Relaxed structures: NiFe2Se4

Biaxial strain was applied to NiFe2Se4 in the (001) plane. Positive strain is tensile. The atoms and the rest of the lattice relaxed, so that the only stress is the imposed one.

NiFe2Se4 (C2/m), spin-polarized, relaxed in r2SCAN (doubtful):
{"group": "C2/m", "cell": {"a": 12.906, "b": 3.514, "c": 6.246, "beta": 118.59}, "sites": [["Fe", "4i", 0.2466, 0.5, 0.6941], ["Ni", "2a", 0, 0, 0], ["Se", "4i", 0.1074, 0, 0.4508], ["Se", "4i", 0.1355, 0.5, 0.9833]]}

NiFe2Se4 (C2/m), -0.75% biaxial strain in the (001) plane, spin-polarized, relaxed in r2SCAN (doubtful):
{"group": "C2/m", "cell": {"a": 12.855, "b": 3.479, "c": 6.258, "beta": 118.39}, "sites": [["Fe", "4i", 0.2466, 0.5, 0.6932], ["Ni", "2a", 0, 0, 0], ["Se", "4i", 0.1066, 0, 0.4504], ["Se", "4i", 0.1359, 0.5, 0.984]]}

NiFe2Se4 (C2/m), -0.75% biaxial strain in the (001) plane, spin-polarized, relaxed in PBEsol:
{"group": "C2/m", "cell": {"a": 11.957, "b": 3.447, "c": 5.864, "beta": 117.11}, "sites": [["Fe", "4i", 0.2407, 0.5, 0.6934], ["Ni", "2a", 0, 0, 0], ["Se", "4i", 0.1113, 0, 0.4549], ["Se", "4i", 0.1423, 0.5, 0.9848]]}

NiFe2Se4 (C2/m), -1.5% biaxial strain in the (001) plane, spin-polarized, relaxed in r2SCAN (doubtful):
{"group": "C2/m", "cell": {"a": 12.759, "b": 3.453, "c": 6.276, "beta": 118.5}, "sites": [["Fe", "4i", 0.2468, 0.5, 0.6937], ["Ni", "2a", 0, 0, 0], ["Se", "4i", 0.1072, 0, 0.4502], ["Se", "4i", 0.1365, 0.5, 0.9842]]}

NiFe2Se4 (C2/m), -1.5% biaxial strain in the (001) plane, spin-polarized, relaxed in PBEsol:
{"group": "C2/m", "cell": {"a": 11.867, "b": 3.421, "c": 5.886, "beta": 116.82}, "sites": [["Fe", "4i", 0.2397, 0.5, 0.6932], ["Ni", "2a", 0, 0, 0], ["Se", "4i", 0.1104, 0, 0.4535], ["Se", "4i", 0.1422, 0.5, 0.9846]]}

NiFe2Se4 (C2/m), -2.25% biaxial strain in the (001) plane, spin-polarized, relaxed in r2SCAN (doubtful):
{"group": "C2/m", "cell": {"a": 12.66, "b": 3.426, "c": 6.266, "beta": 117.86}, "sites": [["Fe", "4i", 0.2454, 0.5, 0.6946], ["Ni", "2a", 0, 0, 0], ["Se", "4i", 0.107, 0, 0.4483], ["Se", "4i", 0.137, 0.5, 0.983]]}

NiFe2Se4 (C2/m), -2.25% biaxial strain in the (001) plane, spin-polarized, relaxed in PBEsol:
{"group": "C2/m", "cell": {"a": 11.776, "b": 3.395, "c": 5.913, "beta": 116.55}, "sites": [["Fe", "4i", 0.2388, 0.5, 0.693], ["Ni", "2a", 0, 0, 0], ["Se", "4i", 0.1095, 0, 0.452], ["Se", "4i", 0.1421, 0.5, 0.9844]]}

NiFe2Se4 (C2/m), -2.25% biaxial strain in the (001) plane, other dimensions held, spin-polarized, relaxed in r2SCAN (doubtful):
{"group": "C2/m", "cell": {"a": 12.662, "b": 3.426, "c": 6.228, "beta": 118.36}, "sites": [["Fe", "4i", 0.2462, 0.5, 0.6944], ["Ni", "2a", 0, 0, 0], ["Se", "4i", 0.1067, 0, 0.4489], ["Se", "4i", 0.1367, 0.5, 0.9823]]}

NiFe2Se4 (C2/m), -2.25% biaxial strain in the (001) plane, other dimensions held, spin-polarized, relaxed in PBEsol:
{"group": "C2/m", "cell": {"a": 11.776, "b": 3.395, "c": 5.817, "beta": 116.9}, "sites": [["Fe", "4i", 0.2397, 0.5, 0.6923], ["Ni", "2a", 0, 0, 0], ["Se", "4i", 0.1089, 0, 0.4533], ["Se", "4i", 0.1422, 0.5, 0.9836]]}
